Relaxed structures from a DFT study of W on Si's site in SiC (P63mc)

They can include metastable forms and reference structures, such as a clean host or a free molecule. Learned potentials proposed many of the starting structures, and made any amorphous part.

A periodic cell (C48Si47W, atomic moments summing to 1.7 μB), relaxed in r2SCAN:
96
Lattice="0 0 10.0772 9.2335 5.3309 0 0 10.6619 0" pbc="T T T"
Si 6.16 5.333 0.001
Si 3.074 10.663 0
Si 9.232 10.658 0
C 1.653 2.732 1.838
C 7.575 8.062 1.839
C 9.231 15.857 1.839
C 0 5.327 1.889
C 3.097 5.347 1.884
C 6.157 5.332 1.891
C 1.545 7.97 1.884
C 4.591 8.005 1.885
C 3.074 10.664 1.889
C 6.136 10.681 1.885
C 4.64 13.336 1.884
C 7.69 13.301 1.885
W -0.001 1.777 2.532
Si 4.619 4.444 2.518
Si 1.562 4.473 2.517
Si 3.078 7.108 2.519
Si 6.116 7.113 2.516
Si 1.552 9.736 2.517
Si 4.609 9.775 2.517
Si 7.668 9.803 2.517
Si 3.116 12.444 2.516
Si 6.155 12.439 2.519
Si 9.232 12.432 2.517
Si 7.679 15.068 2.517
C 3.08 1.779 4.413
C 1.542 4.443 4.413
C 4.619 4.444 4.412
C -0.001 7.105 4.411
C 3.077 7.107 4.411
C 6.152 7.111 4.414
C 1.537 9.768 4.413
C 4.614 9.774 4.411
C 7.689 9.774 4.413
C 6.154 12.439 4.411
C 7.695 15.099 4.414
C 9.232 7.107 4.578
Si 4.621 2.668 5.037
Si -0.001 5.329 5.037
Si 3.082 5.333 5.036
Si 6.158 5.332 5.037
Si 1.54 7.99 5.037
Si 4.612 7.998 5.037
Si 3.076 10.662 5.037
Si 6.152 10.665 5.037
Si 7.694 13.322 5.037
Si 1.554 2.674 5.069
Si 7.68 8.005 5.069
Si 0 10.644 5.069
C 4.622 2.668 6.922
C -0.001 5.329 6.923
C 3.083 5.335 6.922
C 6.158 5.332 6.923
C 1.539 7.989 6.922
C 4.611 7.999 6.922
C 3.076 10.661 6.924
C 6.15 10.665 6.922
C 7.693 13.321 6.922
C 1.554 2.673 6.95
C 7.681 8.005 6.951
C 0.001 10.644 6.951
Si 0.001 3.556 7.559
Si 3.093 3.563 7.557
Si 1.542 6.214 7.555
Si 4.62 6.224 7.554
Si 7.694 6.218 7.558
Si 0.001 8.867 7.557
Si 3.073 8.884 7.555
Si 6.142 8.893 7.557
Si 1.542 11.549 7.559
Si 7.693 11.546 7.555
Si 4.614 11.555 7.555
Si 6.161 14.216 7.554
C 3.1 3.567 9.439
C 4.624 6.225 9.45
C 0.001 8.859 9.439
C 6.134 8.898 9.439
C 6.164 14.218 9.45
C 1.539 0.888 9.452
C 0 3.553 9.452
C 1.542 6.211 9.45
C 7.696 6.22 9.451
C 3.07 8.886 9.45
C 7.692 11.543 9.45
C 4.611 11.557 9.45
Si 1.56 2.677 10.044
Si 7.671 8.008 10.047
Si 9.232 15.967 10.046
Si 4.625 2.671 10.074
Si 3.087 5.336 10.074
Si 1.539 7.986 10.074
Si 4.608 8.001 10.075
Si 6.146 10.667 10.075
Si 7.694 13.317 10.075

A periodic cell (C48Si47W, charge -2), relaxed in r2SCAN:
96
Lattice="0 0 10.0772 9.2335 5.3309 0 0 10.6619 0" pbc="T T T"
C 1.653 2.736 1.839
C 7.594 8.031 1.822
C 9.208 15.873 1.824
C 6.155 5.331 1.88
C 3.104 5.351 1.882
C 1.544 7.963 1.877
C 4.587 8.006 1.878
C 3.069 10.661 1.877
C 6.131 10.679 1.877
C 9.228 10.655 1.878
C 4.651 13.337 1.881
C 7.689 13.294 1.879
Si 4.625 4.447 2.506
Si 1.554 4.464 2.49
Si 3.077 7.11 2.51
Si 6.138 7.122 2.489
Si 1.526 9.754 2.49
Si 4.603 9.776 2.504
Si 7.671 9.764 2.49
Si 3.103 12.444 2.492
Si 6.157 12.432 2.51
Si 9.229 12.424 2.505
Si 7.688 15.078 2.486
W 0.034 1.773 2.671
C 3.088 1.783 4.4
C 1.55 4.446 4.401
C 4.627 4.448 4.403
C 0.003 7.102 4.402
C 3.083 7.109 4.403
C 6.161 7.117 4.398
C 1.541 9.768 4.394
C 4.614 9.778 4.401
C 7.69 9.774 4.395
C 6.161 12.442 4.403
C 7.704 15.105 4.397
C 0.014 1.788 4.693
Si 4.626 2.671 5.021
Si 0.001 5.318 5.021
Si 3.086 5.334 5.021
Si 6.173 5.342 5.021
Si 1.543 7.995 5.017
Si 4.622 7.999 5.019
Si 3.07 10.669 5.021
Si 6.158 10.664 5.016
Si 7.7 13.33 5.019
Si 1.557 2.675 5.078
Si 7.707 8.002 5.052
Si 0.013 10.668 5.052
C 4.623 2.671 6.912
C 3.085 5.333 6.913
C 6.156 5.332 6.912
C 1.539 7.988 6.907
C 4.61 7.999 6.909
C 7.667 8.013 6.949
C 0 10.632 6.949
C 3.074 10.663 6.912
C 6.148 10.667 6.907
C 9.232 10.66 6.912
C 7.694 13.321 6.909
C 1.565 2.68 6.962
Si 1.541 6.213 7.545
Si 4.621 6.226 7.544
Si 7.695 6.222 7.545
Si 3.071 8.886 7.544
Si 7.692 11.544 7.544
Si 4.612 11.555 7.545
Si 6.164 14.217 7.543
Si 1.536 0.887 7.552
Si 3.095 3.563 7.562
Si 0.002 8.864 7.555
Si 6.137 8.897 7.554
Si 9.229 8.884 7.551
C 1.528 0.889 9.448
C 3.099 3.566 9.442
C 1.54 6.205 9.441
C 4.62 6.227 9.441
C 7.689 6.219 9.435
C 3.062 8.886 9.44
C 6.12 8.904 9.429
C 9.226 8.879 9.446
C 7.688 11.538 9.44
C 4.604 11.56 9.44
C 6.164 14.217 9.441
C 9.232 14.18 9.431
Si 1.549 2.678 10.067
Si 4.623 2.671 10.075
Si 3.085 5.333 10.075
Si 6.161 5.336 10.073
Si 1.532 7.983 10.071
Si 4.605 8.005 10.072
Si 7.662 8.002 10.062
Si 9.227 10.647 10.072
Si 3.062 10.666 10.071
Si 6.139 10.663 10.071
Si 7.695 13.315 10.072
Si 9.216 15.966 10.058

A periodic cell (C48Si47W, charge -2, atomic moments summing to 1.5 μB), relaxed in r2SCAN:
96
Lattice="0 0 10.0772 9.2335 5.3309 0 0 10.6619 0" pbc="T T T"
Si 0.003 5.322 0.004
Si 3.091 5.339 0.005
Si 6.164 5.335 0.005
Si 1.543 7.988 0.002
Si 4.62 8.007 0.005
Si 3.072 10.669 0.004
Si 6.151 10.669 0.002
Si 4.631 13.334 0.005
Si 7.705 13.325 0.005
C 1.693 2.755 1.839
C 7.572 8.026 1.824
C 9.198 15.872 1.824
C -0.001 5.322 1.89
C 6.146 5.324 1.888
C 3.095 5.358 1.886
C 1.542 7.972 1.886
C 4.59 8.011 1.887
C 3.07 10.665 1.89
C 6.137 10.676 1.887
C 4.649 13.327 1.886
C 7.695 13.297 1.888
Si 4.61 4.438 2.511
Si 1.562 4.463 2.517
Si 3.075 7.116 2.511
Si 6.128 7.108 2.494
Si 1.523 9.756 2.508
Si 4.603 9.776 2.513
Si 7.671 9.767 2.508
Si 3.107 12.448 2.517
Si 6.161 12.432 2.511
Si 9.229 12.426 2.512
Si 7.681 15.08 2.494
W 0.051 1.806 2.584
C 3.075 1.777 4.416
C 1.537 4.439 4.416
C 4.611 4.439 4.407
C 3.076 7.104 4.408
C 6.148 7.108 4.402
C 1.53 9.763 4.408
C 4.606 9.774 4.409
C 7.681 9.77 4.409
C 6.152 12.44 4.408
C 9.229 12.429 4.409
C 7.691 15.098 4.402
C 9.227 7.104 4.638
Si 4.615 2.665 5.035
Si 3.077 5.329 5.035
Si 6.157 5.332 5.025
Si 1.537 7.988 5.027
Si 4.614 7.996 5.027
Si 3.065 10.663 5.031
Si 6.148 10.663 5.027
Si 9.229 10.65 5.031
Si 7.693 13.325 5.027
Si 1.538 2.664 5.065
Si 7.684 7.996 5.066
Si 9.229 15.984 5.066
C 3.085 5.335 6.923
C 6.154 5.33 6.914
C 1.54 7.986 6.917
C 4.611 7.999 6.918
C 3.073 10.66 6.92
C 6.147 10.668 6.916
C 9.23 10.659 6.92
C 4.624 13.33 6.923
C 7.694 13.321 6.918
C 1.562 2.678 6.959
C 7.674 8.009 6.953
C 0 10.637 6.953
Si 1.539 0.889 7.564
Si 0.001 3.554 7.564
Si 3.096 3.564 7.565
Si 1.54 6.212 7.554
Si 4.623 6.225 7.556
Si 7.692 6.218 7.553
Si 0.005 8.866 7.563
Si 3.074 8.885 7.556
Si 6.143 8.898 7.563
Si 7.692 11.546 7.557
Si 4.611 11.554 7.554
Si 6.164 14.218 7.555
C 3.11 3.572 9.444
C 1.548 6.213 9.449
C 7.689 6.215 9.435
C 0.013 8.861 9.438
C 6.143 8.908 9.439
C 4.615 11.561 9.449
C 6.173 14.22 9.45
C 1.54 0.89 9.454
C 0.002 3.554 9.453
C 4.629 6.232 9.45
C 3.077 8.891 9.45
C 7.699 11.546 9.451
Si 1.559 2.677 10.065
Si 9.216 5.323 10.069
Si 7.68 7.985 10.07

A periodic cell (C48Si47W, charge -2, atomic moments summing to 2.5 μB), relaxed in r2SCAN:
96
Lattice="0 0 10.0772 9.2335 5.3309 0 0 10.6619 0" pbc="T T T"
Si 1.532 2.661 0.009
Si 4.621 2.676 0.003
Si 0.002 5.324 0.003
Si 3.089 5.33 0.003
Si 6.16 5.333 0.005
Si 1.539 7.994 0
Si 4.621 8.001 0.007
Si 3.073 10.667 0.003
Si 6.153 10.663 0
Si 7.701 13.329 0.007
C 1.694 2.756 1.843
C 7.535 8.084 1.821
C 9.23 15.811 1.823
C 0.002 5.328 1.892
C 6.146 5.324 1.885
C 3.092 5.355 1.886
C 1.547 7.963 1.885
C 4.595 8 1.891
C 3.078 10.664 1.892
C 6.131 10.686 1.885
C 4.644 13.327 1.886
C 7.687 13.307 1.89
Si 3.103 1.793 2.519
Si 4.613 4.441 2.506
Si 7.692 4.441 2.519
Si 1.564 4.456 2.52
Si 3.081 7.109 2.512
Si 6.153 7.105 2.518
W 9.209 7.095 2.483
Si 1.542 9.735 2.506
Si 4.61 9.77 2.514
Si 7.662 9.794 2.507
Si 6.158 12.441 2.512
Si 9.227 12.435 2.513
C 3.078 1.777 4.417
C 1.539 4.442 4.418
C 4.613 4.44 4.407
C 3.076 7.106 4.41
C 6.143 7.109 4.417
C 1.533 9.768 4.409
C 4.612 9.773 4.411
C 7.687 9.77 4.409
C 6.153 12.438 4.41
C 9.231 12.434 4.411
C 7.69 15.092 4.417
C 9.232 7.106 4.595
Si 4.615 2.664 5.035
Si 3.076 5.329 5.035
Si 6.16 5.332 5.03
Si 1.538 7.993 5.031
Si 4.612 7.996 5.035
Si 3.071 10.663 5.031
Si 6.152 10.662 5.032
Si 9.23 10.654 5.031
Si 7.693 13.322 5.035
Si 1.535 2.663 5.064
Si 9.224 5.333 5.058
Si 7.692 7.986 5.059
C 4.622 2.669 6.922
C -0.001 5.33 6.919
C 3.084 5.333 6.922
C 6.152 5.329 6.918
C 1.542 7.989 6.919
C 4.61 8 6.923
C 7.676 8.009 6.949
C 0.002 10.639 6.949
C 3.077 10.661 6.919
C 6.151 10.668 6.919
C 7.695 13.319 6.923
C 1.558 2.676 6.952
Si 0.002 3.555 7.563
Si 3.091 3.561 7.569
Si 1.542 6.214 7.556
Si 4.621 6.224 7.558
Si 7.693 6.218 7.556
Si 0.004 8.869 7.564
Si 3.074 8.887 7.56
Si 6.144 8.895 7.565
Si 1.542 11.55 7.563
Si 7.695 11.545 7.56
Si 4.614 11.555 7.556
Si 6.162 14.216 7.558
C 0.006 3.566 9.444
C 3.097 3.564 9.44
C 7.688 6.215 9.437
C 0.006 8.867 9.436
C 6.143 8.899 9.436
C 1.553 11.549 9.444
C 6.167 14.217 9.45
C 1.547 6.215 9.451
C 4.624 6.228 9.45
C 3.078 8.887 9.454
C 7.697 11.55 9.454
C 4.617 11.559 9.45
Si 0.001 0.008 10.074
Si 7.701 7.994 10.074

A periodic cell (C48Si47W, charge -4), relaxed in r2SCAN:
96
Lattice="0 0 10.0772 9.2335 5.3309 0 0 10.6619 0" pbc="T T T"
Si 1.564 2.687 0.008
Si 0.01 5.322 0.009
Si 3.099 5.346 0.017
Si 6.176 5.345 0.013
Si 9.221 5.324 -0.001
Si 1.548 7.99 0.01
Si 4.624 8.012 0.014
Si 7.681 7.998 0.002
Si 3.073 10.678 0.009
Si 6.154 10.674 0.011
Si 4.64 13.339 0.016
Si 7.712 13.328 0.014
C 7.581 8.017 1.825
C 9.191 15.876 1.827
C 1.681 2.752 1.851
C 6.146 5.327 1.895
C 3.099 5.361 1.895
C 1.543 7.97 1.894
C 4.588 8.012 1.894
C 3.068 10.664 1.893
C 6.136 10.676 1.894
C 9.23 10.652 1.893
C 4.655 13.328 1.894
C 7.695 13.294 1.894
Si 3.094 1.789 2.517
Si 4.612 4.439 2.523
Si 1.557 4.45 2.513
Si 3.075 7.115 2.52
Si 6.136 7.115 2.5
Si 7.673 9.748 2.508
Si 1.513 9.764 2.511
Si 4.599 9.775 2.521
Si 6.16 12.43 2.519
Si 9.226 12.422 2.52
Si 7.681 15.081 2.499
W 0.045 1.785 2.659
C 3.073 1.774 4.418
C 1.534 4.434 4.418
C 4.606 4.434 4.417
C 3.067 7.102 4.415
C 6.141 7.106 4.408
C 1.522 9.757 4.409
C 4.596 9.768 4.416
C 7.674 9.762 4.407
C 6.148 12.431 4.415
C 9.22 12.422 4.416
C 7.686 15.092 4.407
C 0.001 1.776 4.692
Si 3.071 5.326 5.043
Si 6.158 5.332 5.034
Si 1.529 7.985 5.033
Si 4.609 7.989 5.037
Si 9.226 10.635 5.04
Si 3.053 10.668 5.042
Si 6.144 10.655 5.033
Si 4.612 13.32 5.043
Si 7.686 13.321 5.037
Si 0.001 0.004 5.071
Si 1.533 2.657 5.082
Si 7.7 7.988 5.064
C 4.624 2.671 6.931
C 3.087 5.335 6.93
C 6.156 5.331 6.919
C 1.537 7.987 6.922
C 4.606 7.998 6.928
C 3.075 10.661 6.928
C 6.147 10.665 6.921
C 9.232 10.66 6.926
C 7.69 13.318 6.928
C 1.568 2.683 6.974
C 7.665 8.013 6.96
C 9.232 15.96 6.964
Si 1.538 0.892 7.559
Si 0.001 3.552 7.559
Si 3.098 3.566 7.579
Si 6.163 3.56 7.558
Si 1.541 6.21 7.554
Si 4.626 6.223 7.557
Si 7.694 6.221 7.551
Si 0.002 8.866 7.569
Si 3.071 8.888 7.558
Si 6.139 8.898 7.569
Si 7.694 11.542 7.556
Si 4.61 11.556 7.553
C 7.7 6.227 9.437
C 0.02 8.859 9.444
C 6.139 8.917 9.443
C 1.543 0.898 9.459
C 0.007 3.557 9.457
C 3.122 3.58 9.458
C 1.556 6.215 9.453
C 4.639 6.237 9.457
C 3.078 8.897 9.455
C 7.705 11.547 9.455
C 4.62 11.568 9.453
C 6.182 14.228 9.457

A periodic cell (C48Si47W, charge -4, atomic moments summing to 1.7 μB), relaxed in r2SCAN:
96
Lattice="0 0 10.0772 9.2335 5.3309 0 0 10.6619 0" pbc="T T T"
Si 1.546 2.669 0.001
Si 4.632 2.679 0.002
Si 0.007 5.325 0.002
Si 3.098 5.338 0.002
Si 6.169 5.339 0.006
Si 9.231 5.348 0.009
Si 1.546 7.997 0.003
Si 4.629 8.008 0.009
Si 7.708 7.986 0.008
Si 3.077 10.671 0.002
Si 6.16 10.668 0.003
Si 7.71 13.332 0.009
C 1.728 2.776 1.823
C 7.562 8.042 1.824
C 9.206 15.855 1.827
C 0.001 5.328 1.89
C 6.147 5.325 1.888
C 3.097 5.364 1.884
C 1.544 7.971 1.887
C 4.596 8.006 1.889
C 3.077 10.663 1.89
C 6.137 10.679 1.887
C 4.655 13.327 1.884
C 7.692 13.304 1.889
Si 4.611 4.439 2.508
Si 1.565 4.461 2.515
Si 3.077 7.117 2.509
Si 6.152 7.107 2.507
Si 1.519 9.754 2.505
Si 4.607 9.769 2.515
Si 7.668 9.765 2.506
Si 6.163 12.433 2.508
Si 9.225 12.433 2.514
Si 3.107 12.452 2.514
Si 7.693 15.101 2.507
W 0.061 1.815 2.555
C 3.066 1.771 4.412
C 1.527 4.435 4.413
C 4.6 4.433 4.408
C 3.066 7.103 4.406
C 6.132 7.104 4.41
C 1.518 9.763 4.408
C 4.6 9.766 4.409
C 7.675 9.76 4.409
C 6.146 12.432 4.406
C 9.219 12.428 4.409
C 7.678 15.086 4.41
C 9.206 7.09 4.637
Si 3.066 5.329 5.038
Si 6.154 5.33 5.033
Si 1.528 7.988 5.031
Si 4.604 7.99 5.034
Si 9.225 10.647 5.033
Si 3.061 10.661 5.032
Si 6.143 10.657 5.03
Si 4.609 13.318 5.037
Si 7.683 13.319 5.034
Si 1.518 2.652 5.054
Si 9.208 5.327 5.069
Si 7.68 7.975 5.069
C 4.621 2.667 6.921
C 3.082 5.332 6.922
C 6.15 5.328 6.917
C 1.537 7.987 6.918
C 4.606 7.998 6.925
C 3.074 10.659 6.916
C 6.147 10.664 6.917
C 9.229 10.659 6.917
C 7.69 13.317 6.925
C 1.558 2.675 6.951
C 7.668 8.012 6.956
C 0 10.63 6.956
Si 1.54 6.212 7.546
Si 7.693 6.218 7.547
Si 4.611 11.553 7.545
Si -0.001 3.555 7.558
Si 3.095 3.563 7.564
Si 6.159 3.558 7.556
Si 4.622 6.22 7.556
Si 0.005 8.867 7.569
Si 3.07 8.889 7.555
Si 6.143 8.898 7.569
Si 1.541 11.546 7.558
Si 7.695 11.541 7.555
C 0.014 3.566 9.443
C 3.112 3.574 9.435
C 1.555 6.218 9.446
C 7.694 6.219 9.431
C 0.017 8.869 9.441
C 6.152 8.907 9.441
C 1.557 11.554 9.443
C 4.625 11.564 9.446
C 4.635 6.236 9.451
C 3.084 8.893 9.451
C 7.706 11.552 9.451
C 6.179 14.223 9.45

A periodic cell (C48Si47W, charge -4, atomic moments summing to 2.6 μB), relaxed in r2SCAN:
96
Lattice="0 0 10.0772 9.2335 5.3309 0 0 10.6619 0" pbc="T T T"
Si 4.621 2.674 0.007
Si 0.005 5.325 0.004
Si 3.087 5.331 0.008
Si 6.165 5.336 0.005
Si 1.537 7.998 0.009
Si 4.616 8.006 0.009
Si 3.075 10.669 0.005
Si 6.155 10.66 0.009
Si 7.702 13.323 0.009
C 1.715 2.766 1.794
C 7.529 8.079 1.807
C 9.224 15.811 1.811
C 0.002 5.346 1.883
C 6.144 5.323 1.887
C 3.085 5.353 1.892
C 1.552 7.982 1.893
C 4.592 7.998 1.89
C 3.092 10.655 1.885
C 6.15 10.678 1.893
C 4.643 13.321 1.892
C 7.685 13.305 1.891
W 0.015 1.792 2.534
Si 3.066 1.779 2.512
Si 1.532 4.428 2.513
Si 4.605 4.435 2.509
Si 0.001 7.112 2.51
Si 3.075 7.11 2.514
Si 6.156 7.11 2.515
Si 1.528 9.787 2.516
Si 4.62 9.771 2.51
Si 7.703 9.755 2.517
Si 6.158 12.434 2.514
Si 7.698 15.105 2.516
C 3.082 1.78 4.414
C 1.543 4.444 4.415
C 4.615 4.441 4.41
C 3.078 7.111 4.41
C 6.145 7.111 4.417
C 1.534 9.765 4.418
C 4.613 9.773 4.41
C 7.685 9.772 4.419
C 6.159 12.436 4.41
C 9.232 12.435 4.41
C 7.692 15.093 4.417
C 9.216 7.097 4.636
Si 1.523 2.656 5.049
Si 0 5.319 5.032
Si 3.077 5.334 5.035
Si 6.164 5.335 5.036
Si 1.538 7.994 5.035
Si 4.614 7.996 5.036
Si 3.069 10.668 5.032
Si 6.153 10.662 5.035
Si 4.62 13.324 5.035
Si 7.693 13.324 5.036
Si 9.226 5.337 5.067
Si 7.697 7.985 5.067
C 1.558 2.677 6.948
C 4.619 2.666 6.921
C 3.079 5.333 6.921
C 6.149 5.327 6.923
C 1.533 7.983 6.923
C 4.603 7.998 6.926
C 3.073 10.659 6.92
C 6.141 10.664 6.923
C 9.228 10.66 6.92
C 7.689 13.315 6.926
C 7.664 8.011 6.957
C 9.231 15.96 6.957
Si 7.693 6.218 7.549
Si 3.094 3.563 7.559
Si 6.158 3.555 7.554
Si 1.539 6.212 7.551
Si 4.619 6.22 7.555
Si 0.001 8.865 7.567
Si 3.066 8.887 7.553
Si 6.139 8.895 7.567
Si 9.23 8.884 7.552
Si 1.537 11.548 7.552
Si 7.69 11.539 7.553
Si 4.61 11.554 7.551
C 0.009 3.567 9.434
C 3.112 3.574 9.427
C 1.55 6.219 9.449
C 7.692 6.218 9.435
C 0.003 8.862 9.438
C 3.075 8.89 9.448
C 6.136 8.899 9.438
C 7.697 11.546 9.448
C 1.555 11.551 9.435
C 4.621 11.56 9.449
C 4.625 6.231 9.451
C 6.17 14.217 9.45
Si 0.005 0.005 10.075
Si 1.55 2.672 10.067
Si 7.701 7.998 10.072

A periodic cell (C48Si47W, charge -3, atomic moments summing to 2 μB), relaxed in r2SCAN:
96
Lattice="0 0 10.0772 9.2335 5.3309 0 0 10.6619 0" pbc="T T T"
Si 4.62 8.006 0
Si 7.703 13.326 0
C 1.705 2.762 1.819
C 7.563 8.053 1.816
C 9.217 15.85 1.817
C 0.001 5.328 1.884
C 6.149 5.326 1.878
C 3.097 5.359 1.878
C 1.545 7.967 1.879
C 4.596 8.004 1.882
C 3.077 10.664 1.883
C 6.135 10.682 1.879
C 4.651 13.329 1.878
C 7.691 13.306 1.881
Si 4.615 4.441 2.5
Si 1.565 4.459 2.506
Si 3.079 7.114 2.503
Si 6.155 7.109 2.504
Si 1.527 9.749 2.497
Si 4.609 9.771 2.507
Si 7.667 9.774 2.498
Si 6.161 12.437 2.503
Si 9.227 12.433 2.506
Si 3.105 12.453 2.505
Si 7.696 15.103 2.504
W 0.032 1.797 2.564
C 3.075 1.777 4.405
C 1.537 4.44 4.406
C 4.613 4.441 4.401
C 3.075 7.107 4.4
C 6.142 7.11 4.406
C 1.528 9.767 4.402
C 4.608 9.773 4.403
C 7.684 9.767 4.403
C 6.154 12.438 4.4
C 9.229 12.431 4.403
C 7.688 15.091 4.406
C 9.215 7.096 4.64
Si 3.075 5.331 5.026
Si 6.163 5.335 5.025
Si 1.536 7.992 5.022
Si 4.611 7.995 5.024
Si 3.067 10.664 5.022
Si 6.15 10.662 5.021
Si 9.23 10.651 5.024
Si 4.616 13.325 5.026
Si 7.691 13.323 5.024
Si 1.529 2.658 5.051
Si 9.215 5.329 5.061
Si 7.685 7.98 5.062
C 1.558 2.676 6.946
C 4.62 2.667 6.913
C 3.082 5.332 6.913
C 6.149 5.328 6.912
C 1.538 7.986 6.911
C 4.606 7.999 6.915
C 7.669 8.013 6.95
C 0.001 10.631 6.949
C 3.073 10.659 6.91
C 6.145 10.666 6.91
C 9.228 10.659 6.911
C 7.691 13.317 6.915
Si 1.539 6.212 7.543
Si 4.62 6.223 7.549
Si 7.693 6.218 7.543
Si 3.07 8.888 7.55
Si 7.692 11.542 7.549
Si 4.61 11.553 7.543
Si 6.16 14.217 7.548
Si 3.094 3.562 7.558
Si 0.004 8.865 7.561
Si 6.141 8.898 7.562
Si 9.232 8.886 7.554
Si 1.539 11.547 7.553
C 0.008 3.563 9.437
C 3.105 3.569 9.428
C 1.549 6.215 9.44
C 4.627 6.233 9.443
C 7.691 6.216 9.429
C 0.009 8.863 9.433
C 3.076 8.891 9.444
C 6.143 8.903 9.434
C 7.699 11.547 9.444
C 1.551 11.552 9.437
C 4.618 11.561 9.44
C 6.172 14.219 9.442
Si 1.542 2.667 10.071
Si 4.626 2.677 10.072
Si 0.003 5.322 10.073
Si 3.093 5.333 10.072
Si 6.163 5.336 10.074
Si 9.232 5.338 10.072
Si 1.54 7.994 10.072
Si 7.699 7.99 10.072
Si 3.072 10.669 10.072
Si 6.154 10.665 10.072

A periodic cell (C48Si47W, charge -3, atomic moments summing to 2.9 μB), relaxed in r2SCAN:
96
Lattice="0 0 10.0772 9.2335 5.3309 0 0 10.6619 0" pbc="T T T"
Si 4.617 2.673 0.004
Si 0.002 5.325 0
Si 3.084 5.329 0.005
Si 6.162 5.334 0.001
Si 1.535 7.996 0.004
Si 4.616 8.003 0.005
Si 3.072 10.667 0.001
Si 6.152 10.659 0.004
Si 7.701 13.325 0.005
C 1.707 2.761 1.803
C 7.522 8.092 1.802
C 9.231 15.799 1.806
C 0 5.345 1.878
C 6.143 5.322 1.879
C 3.085 5.352 1.888
C 1.551 7.977 1.886
C 4.591 7.996 1.887
C 3.09 10.655 1.88
C 6.146 10.681 1.887
C 4.641 13.323 1.887
C 7.683 13.306 1.887
Si 3.07 1.779 2.503
Si 1.534 4.433 2.504
Si 4.606 4.436 2.498
Si 7.697 4.445 2.504
Si -0.001 7.111 2.5
Si 3.075 7.108 2.505
Si 6.158 7.108 2.504
W 9.226 7.11 2.504
Si 1.533 9.776 2.504
Si 4.619 9.771 2.501
Si 7.696 9.765 2.505
Si 6.156 12.436 2.506
C 3.084 1.78 4.407
C 1.545 4.446 4.408
C 4.618 4.442 4.401
C 0 7.105 4.403
C 3.079 7.109 4.404
C 6.148 7.112 4.407
C 1.537 9.765 4.408
C 4.615 9.773 4.403
C 7.686 9.775 4.409
C 6.157 12.438 4.404
C 7.695 15.095 4.408
C 9.231 7.105 4.612
Si 1.532 2.661 5.048
Si 3.079 5.331 5.025
Si 6.165 5.335 5.02
Si 1.539 7.995 5.024
Si 4.616 7.997 5.026
Si 3.07 10.666 5.02
Si 6.155 10.662 5.025
Si 9.232 10.652 5.02
Si 4.619 13.327 5.025
Si 7.695 13.325 5.026
Si 0 0.006 5.051
Si 7.7 7.992 5.05
C 1.561 2.678 6.943
C 0 5.332 6.912
C 3.082 5.335 6.914
C 6.152 5.329 6.911
C 1.539 7.986 6.914
C 4.608 8 6.916
C 7.671 8.01 6.944
C 0 10.634 6.945
C 3.078 10.661 6.912
C 6.147 10.666 6.914
C 4.623 13.329 6.914
C 7.693 13.318 6.916
Si 1.54 0.888 7.552
Si 0 3.555 7.551
Si 3.095 3.563 7.559
Si 1.542 6.214 7.553
Si 4.62 6.223 7.553
Si 7.694 6.219 7.55
Si 0.002 8.868 7.561
Si 3.071 8.886 7.553
Si 6.141 8.894 7.561
Si 7.692 11.544 7.553
Si 4.613 11.555 7.553
Si 6.161 14.216 7.553
C 0.003 3.566 9.43
C 3.104 3.57 9.426
C 1.546 6.216 9.446
C 4.622 6.228 9.445
C 7.688 6.216 9.429
C 0.001 8.862 9.43
C 3.073 8.886 9.445
C 6.136 8.898 9.429
C 1.551 11.548 9.43
C 7.693 11.546 9.445
C 4.617 11.559 9.446
C 6.166 14.216 9.445
Si 0.002 0.004 10.072
Si 1.541 2.667 10.072
Si 7.698 7.996 10.069

A periodic cell (C48Si47W, charge -1, atomic moments summing to 1 μB), relaxed in r2SCAN:
96
Lattice="0 0 10.0772 9.2335 5.3309 0 0 10.6619 0" pbc="T T T"
Si 6.159 5.329 0
Si 4.611 7.999 0
Si 7.697 13.315 -0.001
C 1.68 2.743 1.828
C 7.591 8.034 1.835
C 9.216 15.879 1.834
C 3.1 5.349 1.883
C 6.153 5.326 1.885
C 1.545 7.964 1.882
C 4.595 8.004 1.884
C 3.073 10.657 1.885
C 6.135 10.679 1.883
C 9.231 10.654 1.885
C 4.647 13.331 1.882
C 7.694 13.299 1.884
Si 4.62 4.44 2.509
Si 1.56 4.473 2.506
Si 3.079 7.109 2.513
Si 6.133 7.11 2.496
Si 1.534 9.743 2.506
Si 4.607 9.772 2.511
Si 7.669 9.777 2.506
Si 3.119 12.435 2.506
Si 6.16 12.434 2.513
Si 9.23 12.426 2.511
Si 7.687 15.079 2.497
W 0.062 1.808 2.596
C 1.539 4.437 4.407
C 4.618 4.439 4.405
C 3.078 7.101 4.407
C 6.152 7.108 4.403
C 1.534 9.762 4.407
C 4.611 9.77 4.406
C 7.685 9.769 4.408
C 3.076 12.434 4.407
C 6.154 12.435 4.407
C 9.232 12.43 4.407
C 7.695 15.096 4.404
C 9.22 7.097 4.631
Si 3.081 5.327 5.029
Si 6.161 5.33 5.027
Si 1.539 7.987 5.027
Si 4.615 7.992 5.027
Si 3.071 10.655 5.029
Si 6.15 10.659 5.027
Si 9.229 10.652 5.028
Si 4.619 13.325 5.028
Si 7.694 13.322 5.026
Si 1.544 2.664 5.065
Si 7.68 7.995 5.068
Si 9.228 15.975 5.068
C 3.081 5.328 6.917
C 6.154 5.326 6.917
C 1.538 7.983 6.916
C 4.61 7.994 6.917
C 3.073 10.657 6.919
C 6.148 10.662 6.916
C 9.231 10.654 6.918
C 4.621 13.325 6.916
C 7.694 13.316 6.916
C 1.556 2.671 6.952
C 7.672 8.004 6.953
C 9.232 15.964 6.953
Si 6.162 14.211 7.549
Si 3.094 3.557 7.556
Si 1.54 6.209 7.552
Si 4.619 6.22 7.551
Si 7.692 6.214 7.554
Si 0.002 8.861 7.56
Si 3.071 8.879 7.551
Si 6.14 8.892 7.56
Si 9.229 8.881 7.559
Si 1.537 11.542 7.559
Si 4.612 11.549 7.551
Si 7.691 11.541 7.552
C 3.101 3.563 9.436
C 1.542 6.205 9.447
C 4.622 6.223 9.446
C 7.689 6.213 9.443
C 0.003 8.852 9.439
C 3.07 8.883 9.446
C 6.133 8.899 9.439
C 7.693 11.538 9.446
C 4.609 11.553 9.446
C 6.165 14.212 9.445
C 9.229 8.876 9.451
C 1.533 11.544 9.451
Si 1.558 2.672 10.046
Si 3.087 5.332 10.074
Si 1.537 7.981 10.075
Si 7.668 7.99 10.063
Si 9.23 10.649 10.076
Si 3.068 10.659 10.076
Si 6.146 10.663 10.076
Si 4.625 13.328 10.074
Si 9.217 15.968 10.062
